Relaxed point defects in YOF (P4/nmm)

Each is one defect in a periodic cell, named by the atoms that it adds and removes. Nearby atoms may have rearranged, and its site needn't be the most stable one. Unless it was free, the lattice is the bulk crystal's, which may come from another functional.

One interstitial Mg atom (F20MgO20Y20), loosely relaxed in r2SCAN:
61
Lattice="3.8333 7.6667 -5.4504 3.8333 7.6667 5.4504 7.6667 -3.8333 -5.4504" pbc="T T T"
F 11.826 6.742 -8.333
F 10.396 4.644 -8.103
Y 10.514 2.819 -6.568
Y 6.764 2.915 -6.573
Y 10.485 6.667 -6.572
Y 6.74 6.762 -6.572
O 6.73 0.949 -5.495
O 4.805 6.73 -5.494
O 12.445 6.705 -5.485
O 10.522 8.632 -5.494
O 8.719 -0.956 -5.435
O 8.643 2.877 -5.383
O 6.726 4.812 -5.417
O 10.532 4.771 -5.415
O 8.608 6.703 -5.382
O 12.44 10.555 -5.416
Y 4.82 0.949 -4.333
Y 4.808 4.823 -4.325
Y 12.432 8.635 -4.328
Y 8.531 1.029 -4.232
Y 8.629 4.789 -4.233
Y 4.729 8.539 -4.231
Y 8.713 8.55 -4.233
F 6.705 7.976 -2.897
F 3.029 1.003 -2.758
F 6.597 1.223 -2.785
F 4.538 6.604 -2.781
F 12.494 6.557 -2.752
F 10.641 8.388 -2.78
F 9.192 10.532 -2.845
F 4.877 -0.879 -2.694
F 4.752 3.042 -2.739
F 8.492 3.01 -2.658
F 10.63 4.692 -2.694
F 2.711 4.758 -2.737
F 6.641 4.875 -2.693
F 8.791 6.55 -2.658
F 12.367 10.468 -2.695
F 10.687 12.6 -2.66
Y 2.875 2.876 -1.419
Y 6.656 2.903 -1.118
Y 10.506 2.93 -1.118
Y 6.755 6.65 -1.125
Y 10.601 6.678 -1.12
Y 6.717 10.551 -1.097
O 2.88 1.05 0.007
O 4.706 2.878 0.03
O 2.879 4.704 0.033
O 4.789 6.689 -0.046
O 8.648 6.695 0.034
O 6.718 8.611 -0.041
O 8.647 10.55 -0.018
O 6.707 12.479 -0.015
O 6.718 4.775 0.068
O 10.544 4.81 0.069
Y 4.788 8.601 1.116
Mg 2.878 2.879 1.186
Y 8.632 4.791 1.218
Y 4.873 4.888 1.217
F 2.909 5.357 2.609
F 5.048 6.81 2.663

One interstitial Mg atom (F20MgO20Y20, charge -2), loosely relaxed in r2SCAN:
61
Lattice="3.8333 7.6667 -5.4504 3.8333 7.6667 5.4504 7.6667 -3.8333 -5.4504" pbc="T T T"
F 11.771 6.685 -8.401
F 10.433 4.604 -8.095
Y 6.803 2.892 -6.578
Y 10.446 6.702 -6.586
Y 10.566 2.866 -6.504
Y 6.694 6.717 -6.513
O 12.414 6.728 -5.652
O 8.711 -0.921 -5.502
O 6.708 0.979 -5.399
O 8.675 2.871 -5.352
O 6.722 4.772 -5.378
O 10.545 4.821 -5.388
O 4.788 6.714 -5.396
O 8.583 6.715 -5.355
O 10.543 8.611 -5.398
O 12.486 10.55 -5.385
Y 4.717 4.721 -4.308
Y 12.543 8.538 -4.321
Y 8.55 0.996 -4.209
Y 8.637 4.794 -4.206
Y 4.77 8.565 -4.208
Y 8.691 8.587 -4.21
F 6.759 7.887 -2.984
F 9.197 10.604 -2.869
F 4.883 -0.946 -2.683
F 2.977 0.741 -2.729
F 6.611 1.115 -2.68
F 4.979 3.006 -2.692
F 10.568 4.675 -2.693
F 6.713 4.868 -2.677
F 2.736 4.982 -2.684
F 4.645 6.609 -2.674
F 12.238 6.595 -2.721
F 10.604 8.511 -2.675
F 12.359 10.534 -2.686
F 8.469 2.971 -2.647
F 8.833 6.576 -2.642
F 10.66 12.632 -2.644
Y 2.862 2.862 -1.737
Y 6.702 2.858 -1.056
Y 10.541 2.968 -1.124
Y 6.731 6.613 -1.139
Y 10.555 6.732 -1.059
Y 6.73 10.575 -1.13
O 6.717 8.585 -0.219
O 8.69 10.553 -0.151
O 2.856 1.046 -0.067
O 6.724 12.528 -0.134
O 4.723 2.857 -0.016
O 2.911 4.725 -0.001
O 4.822 6.716 0.049
O 6.711 4.75 0.098
O 10.554 4.842 0.095
O 8.603 6.707 0.07
Mg 2.88 2.877 0.859
Y 4.899 8.727 1.106
Y 8.535 8.722 1.121
Y 8.635 4.794 1.245
Y 4.845 4.872 1.24
F 2.839 5.321 2.607
F 4.916 6.765 2.772

One interstitial Mg atom (F20MgO20Y20, charge +1, atomic moments summing to 0.6 μB), loosely relaxed in r2SCAN:
61
Lattice="3.8333 7.6667 -5.4504 3.8333 7.6667 5.4504 7.6667 -3.8333 -5.4504" pbc="T T T"
F 8.627 2.898 -8.179
F 10.571 4.786 -8.185
F 12.634 6.673 -8.245
Y 10.523 2.845 -6.565
Y 6.703 6.712 -6.567
Y 10.531 6.662 -6.642
O 6.673 0.954 -5.498
O 8.591 2.877 -5.472
O 4.771 6.671 -5.496
O 8.634 6.68 -5.47
O 12.392 6.695 -5.472
O 10.552 8.602 -5.496
O 12.435 10.531 -5.45
O 8.685 -0.983 -5.366
O 6.702 4.79 -5.45
O 10.524 4.768 -5.448
O 6.708 8.686 -5.356
Y 4.747 0.95 -4.29
Y 8.477 1.046 -4.311
Y 4.776 4.745 -4.29
Y 8.613 4.777 -4.294
Y 4.678 8.477 -4.312
Y 8.748 8.509 -4.308
Y 12.481 8.605 -4.293
F 6.717 0.86 -2.761
F 4.846 6.712 -2.759
F 6.73 8.748 -2.777
F 10.513 8.688 -2.759
F 8.448 10.553 -2.779
F 4.768 -1.01 -2.727
F 4.923 2.823 -2.662
F 8.601 2.828 -2.736
F 6.727 4.775 -2.728
F 10.496 4.778 -2.727
F 2.897 4.917 -2.659
F 8.625 6.725 -2.735
F 12.301 6.727 -2.668
F 10.495 12.442 -2.736
Y 2.862 2.861 -1.47
Y 10.498 2.853 -1.194
Y 6.73 6.704 -1.193
Y 10.524 10.561 -1.191
Y 6.678 2.87 -1.115
Y 10.546 6.686 -1.116
Y 6.7 10.53 -0.985
O 6.712 4.8 -0.021
O 10.514 4.755 -0.021
O 4.79 6.72 -0.047
O 8.623 6.692 0.001
O 6.698 8.56 -0.013
O 8.669 10.529 -0.012
O 6.697 12.499 -0.01
O 4.706 2.874 0.096
O 2.852 4.705 0.097
Y 4.883 4.919 1.143
Y 8.614 4.779 1.153
Y 4.785 8.648 1.158
Mg 2.866 2.863 1.301
F 2.848 4.645 2.676
F 4.72 6.684 2.693
F 6.668 8.473 2.788

One interstitial Mg atom (F20MgO20Y20, charge -1, atomic moments summing to 0.5 μB), loosely relaxed in r2SCAN:
61
Lattice="3.8333 7.6667 -5.4504 3.8333 7.6667 5.4504 7.6667 -3.8333 -5.4504" pbc="T T T"
F 10.483 4.813 -8.165
F 9.835 0.911 -7.79
Y 10.752 6.648 -6.655
Y 10.464 2.813 -6.604
Y 6.776 6.694 -6.624
O 6.703 0.901 -5.686
O 8.742 6.629 -5.65
O 4.846 6.657 -5.586
O 10.492 8.654 -5.639
O 8.558 2.852 -5.53
O 10.587 4.724 -5.472
O 6.784 4.803 -5.481
O 8.683 -0.973 -5.303
O 12.431 6.736 -5.204
Y 4.899 0.82 -4.376
Y 8.69 4.749 -4.355
Y 8.707 8.414 -4.357
Y 4.971 4.845 -4.261
Y 4.817 8.489 -4.305
Y 12.384 8.764 -4.314
Y 8.354 1.035 -4.233
F 6.659 -0.332 -3.308
F 6.767 7.369 -3.326
F 6.454 2.125 -3.163
F 4.249 -1.092 -3.024
F 8.945 2.831 -2.862
F 4.337 6.571 -2.881
F 9.171 6.587 -2.948
F 10.661 8.675 -2.865
F 12.431 10.708 -2.813
F 10.719 4.537 -2.733
F 7.014 4.819 -2.699
F 10.334 12.187 -2.734
F 3.564 1.422 -2.643
F 12.57 6.274 -2.543
F 8.314 9.775 -2.432
F 7.617 12.299 -2.37
F 4.672 3.899 -2.151
Y 10.686 6.597 -1.193
Y 6.766 6.732 -1.21
Y 10.485 10.523 -1.19
Y 10.529 2.756 -1.145
Y 2.863 2.931 -1.114
Y 6.615 2.972 -1.109
Y 6.696 10.607 -0.805
O 8.704 6.644 -0.213
O 4.795 6.72 -0.188
O 2.92 0.975 -0.062
O 8.586 2.918 -0.087
O 10.596 4.704 -0.025
O 6.757 4.863 -0.009
O 6.744 8.565 0.068
O 8.689 10.562 0.172
O 6.751 12.528 0.336
O 4.711 2.912 0.434
O 2.85 4.784 0.431
Y 8.71 4.811 1.092
Y 4.968 5.044 1.14
Y 4.768 8.585 1.126
Mg 2.972 3.111 1.786
F 5.247 6.887 2.553

One interstitial Mg atom (F20MgO20Y20, charge -3, atomic moments summing to 0.6 μB), loosely relaxed in r2SCAN:
61
Lattice="3.8333 7.6667 -5.4504 3.8333 7.6667 5.4504 7.6667 -3.8333 -5.4504" pbc="T T T"
F 10.17 4.488 -8.011
F 9.762 1.13 -7.744
Y 10.567 6.547 -6.646
Y 6.762 6.736 -6.54
Y 10.691 2.852 -6.415
O 12.517 6.782 -5.71
O 8.82 -0.929 -5.564
O 8.689 2.84 -5.473
O 6.794 4.757 -5.502
O 8.673 6.586 -5.485
O 10.58 8.506 -5.51
O 6.762 0.896 -5.444
O 4.899 6.766 -5.435
O 10.624 4.774 -5.288
Y 12.546 8.559 -4.353
Y 4.938 4.765 -4.291
Y 8.738 8.394 -4.272
Y 8.588 0.993 -4.233
Y 8.668 4.736 -4.245
Y 4.885 8.608 -4.147
F 6.686 7.248 -3.537
F 7.688 -0.867 -3.199
F 11.885 10.646 -2.973
F 12.019 6.615 -2.857
F 10.772 12.993 -2.867
F 6.431 1.452 -2.81
F 8.547 2.908 -2.779
F 6.824 4.758 -2.765
F 5.026 -0.801 -2.745
F 8.879 6.595 -2.716
F 10.442 4.664 -2.562
F 4.461 6.228 -2.643
F 10.34 8.668 -2.641
F 10 0.967 -2.391
F 4.731 3.45 -2.234
F 8.785 11.512 -2.227
Y 2.675 2.811 -1.818
Y 6.746 6.705 -1.317
Y 10.617 2.901 -1.096
Y 10.588 6.646 -1.072
Y 10.598 10.486 -1.128
Y 6.884 10.64 -1.085
Y 6.701 2.845 -1.032
O 3.141 1.156 -0.255
O 6.875 8.606 -0.256
O 6.798 4.824 -0.101
O 8.677 2.862 -0.043
O 8.644 6.672 -0.044
O 4.973 6.763 0.029
O 10.624 4.803 0.144
O 8.799 10.498 0.124
O 6.852 12.579 0.127
O 3.051 4.792 0.355
O 5.08 2.872 0.554
Mg 3.13 2.878 0.9
Y 5.026 8.788 0.981
Y 8.666 4.78 1.138
Y 8.619 8.565 1.104
Y 5.108 4.969 1.254
F 6.64 8.283 2.627
F 4.641 6.648 2.767

One interstitial Mg atom (F20MgO20Y20, charge -4), loosely relaxed in r2SCAN:
61
Lattice="3.8333 7.6667 -5.4504 3.8333 7.6667 5.4504 7.6667 -3.8333 -5.4504" pbc="T T T"
F 11.455 6.384 -8.548
F 9.444 1.309 -7.686
F 9.517 4.503 -7.726
Y 6.898 6.788 -6.6
Y 10.647 2.827 -6.544
Y 10.544 6.655 -6.524
O 4.93 6.826 -5.668
O 8.687 -0.828 -5.617
O 8.59 2.817 -5.562
O 6.754 4.83 -5.611
O 12.492 6.772 -5.543
O 10.482 8.628 -5.504
O 6.689 0.986 -5.386
O 10.594 4.768 -5.303
O 8.684 6.655 -5.307
O 4.903 3.027 -5.002
Y 4.967 8.724 -4.459
Y 8.583 4.689 -4.371
Y 8.542 1.034 -4.28
Y 12.422 8.672 -4.347
Y 4.841 0.973 -4.16
Y 4.981 5.104 -4.162
Y 8.697 8.509 -4.177
Mg 7.147 10.899 -3.584
F 6.543 6.878 -3.443
F 11.289 10.451 -3.178
F 6.792 4.045 -3.066
F 3.995 7.118 -3.079
F 10.826 7.637 -3.097
F 9.231 3.059 -2.947
F 7.006 1.29 -2.697
F 5.023 -0.595 -2.501
F 11.306 5.075 -2.405
F 8.75 5.85 -2.4
F 9.852 0.718 -2.316
F 8.523 11.704 -2.327
F 4.674 2.088 -2.207
Y 3.019 3.172 -1.164
Y 6.997 6.97 -1.219
Y 6.534 2.924 -1.105
Y 10.611 2.911 -1.141
Y 10.455 6.74 -1.064
Y 10.384 10.519 -1.093
Y 6.925 10.652 -0.795
O 3.057 1.103 -0.152
O 6.91 4.905 -0.239
O 4.988 6.96 -0.195
O 8.617 2.853 -0.145
O 10.558 4.776 0.087
O 6.834 8.734 0.107
O 8.669 6.72 0.243
O 6.831 12.644 0.296
O 4.877 2.975 0.539
O 2.981 4.816 0.507
Y 5.156 5.149 0.96
Y 8.644 4.704 1.111
Y 4.872 8.722 1.172
F 5.877 10.523 2.298
F 4.325 6.608 2.449
F 6.873 5.368 2.471
F 6.547 8.042 2.527

One interstitial Li atom (F20LiO20Y20, charge -1), loosely relaxed in r2SCAN:
61
Lattice="3.8333 7.6667 -5.4504 3.8333 7.6667 5.4504 7.6667 -3.8333 -5.4504" pbc="T T T"
F 12.581 6.672 -8.259
F 8.631 2.969 -8.114
F 10.612 4.78 -8.139
Y 10.498 6.688 -6.604
Y 10.566 2.908 -6.532
Y 6.688 6.674 -6.532
O 12.372 6.712 -5.543
O 8.662 -0.963 -5.434
O 6.696 0.975 -5.434
O 8.64 2.885 -5.408
O 6.712 4.778 -5.387
O 10.543 4.804 -5.388
O 4.777 6.694 -5.435
O 8.615 6.699 -5.408
O 10.559 8.609 -5.434
O 12.474 10.542 -5.388
Y 8.557 0.987 -4.299
Y 4.682 1.059 -4.269
Y 4.696 4.679 -4.268
Y 12.572 8.526 -4.268
Y 4.766 8.555 -4.3
Y 8.695 8.597 -4.3
Y 8.627 4.792 -4.249
F 6.747 8.746 -2.811
F 8.5 10.579 -2.812
F 4.791 -1.059 -2.662
F 6.739 0.855 -2.711
F 8.617 2.807 -2.689
F 5.035 2.86 -2.667
F 6.81 4.79 -2.663
F 10.446 4.794 -2.663
F 2.896 5.029 -2.664
F 4.897 6.739 -2.713
F 12.222 6.725 -2.664
F 8.637 6.776 -2.688
F 10.51 8.727 -2.711
F 10.477 12.464 -2.688
Y 2.876 2.873 -1.324
Y 10.524 2.92 -1.154
Y 6.732 6.662 -1.155
Y 10.59 10.562 -1.154
Y 6.745 2.853 -1.082
Y 10.51 6.731 -1.082
Y 6.709 10.543 -0.974
O 6.706 8.537 -0.095
O 8.715 10.538 -0.095
O 6.714 12.547 -0.091
O 2.881 0.993 0.014
O 4.759 2.879 0.014
O 2.873 4.756 0.02
O 6.72 4.78 0.042
O 10.534 4.804 0.042
O 4.81 6.723 0.015
O 8.614 6.708 0.063
Y 8.627 4.791 1.201
Y 4.823 4.861 1.15
Y 4.892 8.738 1.181
Li 2.877 2.877 1.613
F 2.839 4.673 2.646
F 4.694 6.677 2.738
F 6.696 8.388 2.786

One interstitial Li atom (F20LiO20Y20, charge -3), loosely relaxed in r2SCAN:
61
Lattice="3.8333 7.6667 -5.4504 3.8333 7.6667 5.4504 7.6667 -3.8333 -5.4504" pbc="T T T"
F 10.788 5.344 -8.412
F 8.707 3.8 -7.737
F 9.277 1.126 -7.564
Y 10.565 6.744 -6.685
Y 10.571 2.787 -6.577
Y 6.863 3.064 -6.503
Y 6.79 6.805 -6.516
O 8.697 -0.979 -5.733
O 12.476 6.729 -5.724
O 4.83 6.798 -5.653
O 6.74 1.028 -5.649
O 10.596 4.81 -5.55
O 10.672 8.662 -5.601
O 8.738 6.739 -5.503
O 6.875 8.755 -5.301
O 12.495 10.628 -5.296
O 8.668 2.91 -5.242
O 6.786 4.947 -5.215
Y 4.805 8.638 -4.466
Y 8.58 0.878 -4.442
Y 8.892 8.586 -4.35
Y 4.847 1.05 -4.308
Y 4.729 4.938 -4.25
Y 8.771 4.894 -4.307
Y 12.571 8.584 -4.326
F 3.4 6.669 -3.332
F 11.46 6.856 -3.28
F 6.836 0.381 -3.089
F 5.958 7.277 -3.063
F 5.433 10.473 -3.059
F 10.594 9.449 -2.97
F 4.527 -0.951 -2.773
F 10.355 4.727 -2.708
F 8.757 6.929 -2.75
F 7.846 9.446 -2.588
F 7.435 12.009 -2.639
F 8.815 2.129 -2.53
F 10.128 12.554 -2.456
F 7.712 4.621 -2.323
F 4.956 1.744 -2.106
Y 3.104 3.002 -1.352
Y 10.51 2.93 -1.196
Y 10.555 6.729 -1.227
Y 6.848 6.632 -1.147
Y 6.693 3.045 -0.983
Y 6.837 10.603 -0.942
O 10.575 4.839 -0.117
O 4.879 6.862 -0.148
O 6.74 12.593 -0.078
O 8.757 6.772 0.015
O 6.818 8.579 -0.038
O 8.808 10.667 0.038
O 2.93 4.772 0.205
O 6.862 4.922 0.239
O 4.904 2.983 0.378
Y 4.913 5.077 1.123
Y 4.873 8.778 1.072
Y 8.825 4.885 1.192
Li 3.245 2.925 1.511
F 4.404 6.821 2.481
F 6.215 8.535 2.964

One interstitial Li atom (F20LiO20Y20, charge -2, atomic moments summing to 0.7 μB), loosely relaxed in r2SCAN:
61
Lattice="3.8333 7.6667 -5.4504 3.8333 7.6667 5.4504 7.6667 -3.8333 -5.4504" pbc="T T T"
F 10.628 4.788 -8.167
F 12.529 6.682 -8.216
F 8.609 2.992 -8.133
Y 10.576 2.955 -6.581
Y 6.679 6.627 -6.583
Y 10.5 6.703 -6.598
O 8.553 -0.962 -5.542
O 12.346 6.711 -5.498
O 6.7 0.973 -5.439
O 8.641 2.889 -5.428
O 6.71 4.77 -5.394
O 10.546 4.813 -5.396
O 4.782 6.699 -5.44
O 8.613 6.695 -5.429
O 10.552 8.613 -5.44
O 12.482 10.542 -5.396
Y 8.625 0.933 -4.341
Y 8.628 4.792 -4.273
Y 4.822 8.626 -4.345
Y 8.625 8.653 -4.345
Y 4.708 1.048 -4.245
Y 4.708 4.709 -4.242
Y 12.542 8.54 -4.241
Li 6.711 10.54 -3.301
F 6.734 8.692 -2.772
F 8.555 10.564 -2.768
F 4.816 -1.083 -2.679
F 6.737 0.849 -2.721
F 8.627 2.791 -2.715
F 5.08 2.878 -2.721
F 6.832 4.811 -2.68
F 10.424 4.771 -2.681
F 2.874 5.067 -2.712
F 4.9 6.732 -2.722
F 12.178 6.704 -2.718
F 8.629 6.792 -2.716
F 10.517 8.732 -2.721
F 10.461 12.457 -2.714
Y 6.791 2.845 -1.131
Y 2.876 2.879 -1.102
Y 10.539 2.92 -1.148
Y 6.716 6.665 -1.149
Y 10.463 6.742 -1.131
Y 10.588 10.547 -1.148
Y 6.71 10.545 -0.783
O 2.884 0.886 -0.1
O 4.867 2.883 -0.093
O 2.871 4.867 -0.086
O 6.709 8.513 -0.056
O 8.741 10.543 -0.052
O 6.725 4.779 0.023
O 10.53 4.806 0.021
O 4.807 6.718 0.011
O 6.711 12.576 -0.044
O 8.605 6.711 0.055
Y 4.769 4.793 1.109
Y 8.628 4.793 1.178
Y 4.883 8.709 1.206
F 2.851 4.717 2.689
F 4.683 6.677 2.728
F 6.714 8.33 2.723

One interstitial P atom (F20O20PY20, charge -1), loosely relaxed in r2SCAN:
61
Lattice="3.8333 7.6667 -5.4504 3.8333 7.6667 5.4504 7.6667 -3.8333 -5.4504" pbc="T T T"
F 10.276 4.661 -8.16
F 7.576 5.017 -7.734
Y 10.606 2.928 -6.616
Y 6.849 2.964 -6.585
Y 10.394 6.682 -6.622
Y 6.701 6.657 -6.421
O 8.464 -1.152 -5.849
O 6.718 0.91 -5.769
O 12.432 6.61 -5.733
O 10.609 8.615 -5.669
O 12.477 10.446 -5.5
O 8.71 2.852 -5.432
O 10.509 4.841 -5.437
O 6.732 4.77 -5.264
O 4.782 6.751 -5.327
O 8.578 6.773 -5.248
O 6.669 8.807 -4.787
Y 8.622 0.762 -4.613
Y 12.499 8.54 -4.483
Y 4.738 4.695 -4.357
Y 4.985 0.98 -4.348
Y 8.682 4.745 -4.27
Y 4.439 8.667 -4.264
Y 8.873 8.719 -4.24
P 6.564 10.235 -3.741
F 7.347 -0.728 -3.286
F 6.795 1.775 -3.184
F 3.143 5.601 -3.102
F 10.641 7.752 -3.139
F 9.671 10.644 -3.139
F 10.239 1.316 -3.018
F 4.29 2.797 -2.988
F 12.264 10.193 -2.775
F 10.871 4.725 -2.697
F 8.677 3.336 -2.55
F 6.035 4.854 -2.475
F 4.723 -0.125 -2.36
F 8.425 5.939 -2.391
F 5.067 7.56 -2.338
F 8.049 8.356 -2.062
Y 2.837 2.695 -1.206
Y 10.576 2.796 -1.22
Y 6.769 2.931 -1.236
Y 10.297 6.578 -1.203
Y 6.804 10.304 -1.086
Y 6.711 6.665 -0.938
O 2.85 4.737 -0.46
O 4.829 2.746 -0.271
O 6.733 12.335 -0.199
O 10.374 4.676 -0.055
O 8.733 10.527 -0.139
O 6.657 4.727 0.135
O 4.718 6.685 0.2
O 8.611 6.627 0.277
O 6.747 8.588 0.266
Y 4.599 4.614 1.028
Y 4.774 8.711 1.142
Y 8.558 4.582 1.173
F 5.457 10.699 2.336
F 4.985 5.812 3.031
F 6.015 8.358 3.169

One interstitial P atom (F20O20PY20, charge +1), loosely relaxed in r2SCAN:
61
Lattice="3.8333 7.6667 -5.4504 3.8333 7.6667 5.4504 7.6667 -3.8333 -5.4504" pbc="T T T"
F 12.25 6.763 -8.301
F 8.697 2.758 -8.189
F 10.406 4.844 -8.198
Y 10.617 6.665 -6.707
Y 10.502 2.94 -6.646
Y 6.756 6.65 -6.642
O 8.605 -1.056 -5.585
O 10.643 8.599 -5.588
O 6.722 0.903 -5.527
O 10.55 4.812 -5.465
O 8.654 6.628 -5.542
O 12.528 6.678 -5.526
O 4.861 6.788 -5.544
O 12.477 10.53 -5.462
O 8.626 2.852 -5.418
O 6.722 4.792 -5.433
O 6.794 8.739 -5.041
Y 8.669 0.841 -4.408
Y 4.79 4.84 -4.367
Y 12.579 8.607 -4.4
Y 4.9 0.93 -4.254
Y 8.637 4.734 -4.318
Y 9.029 8.248 -4.26
Y 4.608 8.57 -4.256
P 7.279 9.986 -3.996
F 4.281 6.597 -2.951
F 2.876 4.459 -2.948
F 6.86 1.136 -2.832
F 10.605 4.783 -2.761
F 12.381 6.712 -2.803
F 4.895 -0.754 -2.699
F 6.479 4.949 -2.692
F 8.624 6.638 -2.716
F 10.588 8.652 -2.743
F 8.497 3.23 -2.608
F 10.886 12.585 -2.641
F 2.777 0.95 -2.509
F 4.811 2.709 -2.463
F 5.941 8.427 -2.358
F 8.716 11.375 -2.368
Y 2.784 2.903 -1.298
Y 6.761 2.886 -1.182
Y 10.55 2.912 -1.226
Y 10.517 6.65 -1.174
Y 6.712 6.689 -1.08
Y 6.808 10.44 -1.122
Y 10.555 10.553 -1.121
O 2.912 4.8 -0.235
O 6.761 12.467 -0.173
O 4.774 6.774 -0.066
O 6.616 4.73 0.046
O 10.489 4.769 -0.021
O 8.616 6.656 0.016
O 6.791 8.607 0.146
O 8.675 10.51 0.117
O 4.695 2.771 0.4
Y 8.594 4.743 1.139
Y 4.808 8.653 1.139
Y 4.705 4.971 1.154
F 2.702 5.253 2.481
F 4.901 6.704 2.662

One interstitial P atom (F20O20PY20, charge +3), loosely relaxed in r2SCAN:
61
Lattice="3.8333 7.6667 -5.4504 3.8333 7.6667 5.4504 7.6667 -3.8333 -5.4504" pbc="T T T"
F 12.961 6.872 -8.399
F 10.3 4.897 -8.16
F 8.625 2.914 -8.101
Y 10.49 2.924 -6.656
Y 10.413 6.654 -6.637
Y 6.664 6.635 -6.546
O 8.731 -0.849 -5.602
O 8.643 2.889 -5.463
O 8.62 6.635 -5.481
O 6.649 4.761 -5.395
O 10.553 4.771 -5.354
O 4.704 6.717 -5.446
O 10.649 8.455 -5.409
O 6.75 1.012 -5.349
O 12.376 10.645 -5.301
Y 4.88 8.709 -4.426
Y 8.725 1.013 -4.321
Y 8.604 4.751 -4.298
Y 8.602 8.502 -4.31
Y 4.896 1.018 -4.196
Y 4.789 4.809 -4.223
Y 12.377 8.803 -4.099
F 6.624 7.269 -3.577
F 11.998 6.786 -2.964
F 4.61 -0.806 -2.695
F 6.698 0.807 -2.691
F 4.916 2.927 -2.656
F 6.958 4.546 -2.709
F 8.913 6.596 -2.735
F 10.427 8.785 -2.667
F 8.623 10.611 -2.726
F 10.588 12.408 -2.675
F 8.634 2.604 -2.598
F 10.448 4.543 -2.643
F 2.577 4.687 -2.595
F 4.717 5.999 -2.333
Y 6.969 6.421 -1.457
O 6.812 8.74 -1.508
P 5.25 8.657 -1.282
Y 6.93 10.973 -1.278
Y 3.043 2.978 -1.152
Y 6.739 2.785 -1.108
Y 10.549 6.837 -1.086
Y 10.535 10.548 -1.11
Y 10.413 2.955 -0.986
O 5.042 9.978 -0.356
O 2.911 1.003 -0.241
O 5.214 7.425 -0.235
O 6.66 4.834 -0.028
O 8.536 6.86 0.021
O 4.876 2.803 0.101
O 10.521 4.935 0.064
O 3.104 4.985 0.08
O 8.56 10.531 0.06
O 6.57 12.496 0.177
Y 4.923 4.709 1.235
Y 8.571 4.934 1.212
Y 4.56 8.661 1.537
F 6.649 9.13 2.281
F 5.152 6.787 2.537
F 3.215 5.117 2.848

One interstitial P atom (F20O20PY20, atomic moments summing to 0.5 μB), loosely relaxed in r2SCAN:
61
Lattice="3.8333 7.6667 -5.4504 3.8333 7.6667 5.4504 7.6667 -3.8333 -5.4504" pbc="T T T"
F 12.224 6.745 -8.342
F 8.759 2.699 -8.236
F 10.366 4.902 -8.191
Y 10.476 2.988 -6.674
Y 6.783 6.624 -6.659
Y 10.604 6.714 -6.674
O 8.58 -1.071 -5.617
O 12.547 6.654 -5.576
O 4.881 6.821 -5.595
O 6.745 0.89 -5.488
O 10.524 4.842 -5.468
O 8.625 6.694 -5.467
O 10.605 8.597 -5.506
O 12.482 10.493 -5.473
O 8.606 2.848 -5.446
O 6.716 4.787 -5.429
O 6.775 8.815 -4.981
Y 8.696 0.823 -4.453
Y 4.77 4.877 -4.404
Y 12.61 8.554 -4.431
Y 8.623 4.736 -4.338
Y 4.584 8.579 -4.267
Y 4.92 0.923 -4.233
Y 8.977 8.302 -4.1
P 7.203 10.126 -4.008
F 10.348 1.636 -3.113
F 4.064 6.617 -3.088
F 2.935 4.309 -3.046
F 6.938 1.153 -2.788
F 10.659 4.731 -2.769
F 12.436 6.632 -2.821
F 10.763 8.522 -2.771
F 6.311 5.023 -2.652
F 8.648 6.477 -2.716
F 4.897 -0.707 -2.637
F 8.42 3.375 -2.554
F 11.014 12.502 -2.566
F 2.791 0.918 -2.462
F 4.826 2.591 -2.367
F 5.855 8.352 -2.355
F 8.675 11.571 -2.323
Y 2.777 2.866 -1.302
Y 10.548 2.91 -1.245
Y 10.487 6.668 -1.175
Y 6.908 10.338 -1.154
Y 6.734 2.875 -1.128
Y 6.776 6.733 -1.063
Y 10.486 10.514 -1.125
O 2.912 4.826 -0.355
O 6.775 12.448 -0.257
O 4.767 6.796 -0.135
O 10.476 4.752 -0.039
O 6.633 4.747 0.074
O 8.648 6.632 0.088
O 6.791 8.58 0.231
O 8.696 10.525 0.204
O 4.752 2.784 0.502
Y 8.609 4.695 1.14
Y 4.672 5.008 1.089
Y 4.798 8.649 1.122
F 5.005 6.684 2.595

One interstitial P atom (F20O20PY20, charge +2, atomic moments summing to 0.7 μB), loosely relaxed in r2SCAN:
61
Lattice="3.8333 7.6667 -5.4504 3.8333 7.6667 5.4504 7.6667 -3.8333 -5.4504" pbc="T T T"
F 10.447 4.807 -8.19
F 12.352 6.687 -8.241
Y 10.585 6.69 -6.69
Y 10.514 2.915 -6.629
Y 6.745 6.67 -6.639
O 8.626 -1.037 -5.561
O 6.71 0.899 -5.457
O 6.729 4.793 -5.475
O 10.533 4.816 -5.476
O 8.634 6.669 -5.484
O 12.491 6.725 -5.514
O 4.864 6.787 -5.493
O 10.572 8.627 -5.518
O 8.641 2.833 -5.424
O 6.784 8.773 -5.171
Y 12.532 8.658 -4.398
Y 4.832 0.926 -4.255
Y 8.657 0.884 -4.348
Y 8.631 4.722 -4.309
Y 4.825 4.836 -4.335
P 7.171 10.084 -4.287
Y 8.972 8.275 -4.19
Y 4.602 8.558 -4.226
F 2.822 4.736 -2.865
F 6.786 1.026 -2.758
F 4.563 6.644 -2.791
F 12.395 6.763 -2.817
F 4.841 -0.832 -2.697
F 8.56 3.011 -2.701
F 10.59 4.788 -2.737
F 6.634 4.85 -2.732
F 8.669 6.618 -2.7
F 10.57 8.625 -2.695
F 12.445 10.52 -2.744
F 10.672 12.643 -2.74
F 2.792 0.984 -2.566
F 4.768 2.845 -2.536
F 6.414 8.422 -2.536
F 8.756 10.982 -2.479
Y 2.711 3.007 -1.454
Y 6.761 2.885 -1.222
Y 10.557 2.9 -1.212
Y 6.684 6.691 -1.103
Y 10.5 6.654 -1.128
Y 6.779 10.5 -1.118
Y 10.551 10.517 -1.097
O 2.923 4.78 -0.154
O 8.625 2.881 -0.054
O 6.767 12.485 -0.091
O 6.606 4.714 0.007
O 10.491 4.765 0.015
O 8.584 6.663 0.019
O 4.774 6.769 -0.016
O 6.741 8.629 0.099
O 8.656 10.523 0.124
O 4.657 2.803 0.305
Y 8.565 4.753 1.148
Y 4.775 8.671 1.129
Y 4.793 4.988 1.214
F 2.788 4.995 2.619
F 4.827 6.733 2.711
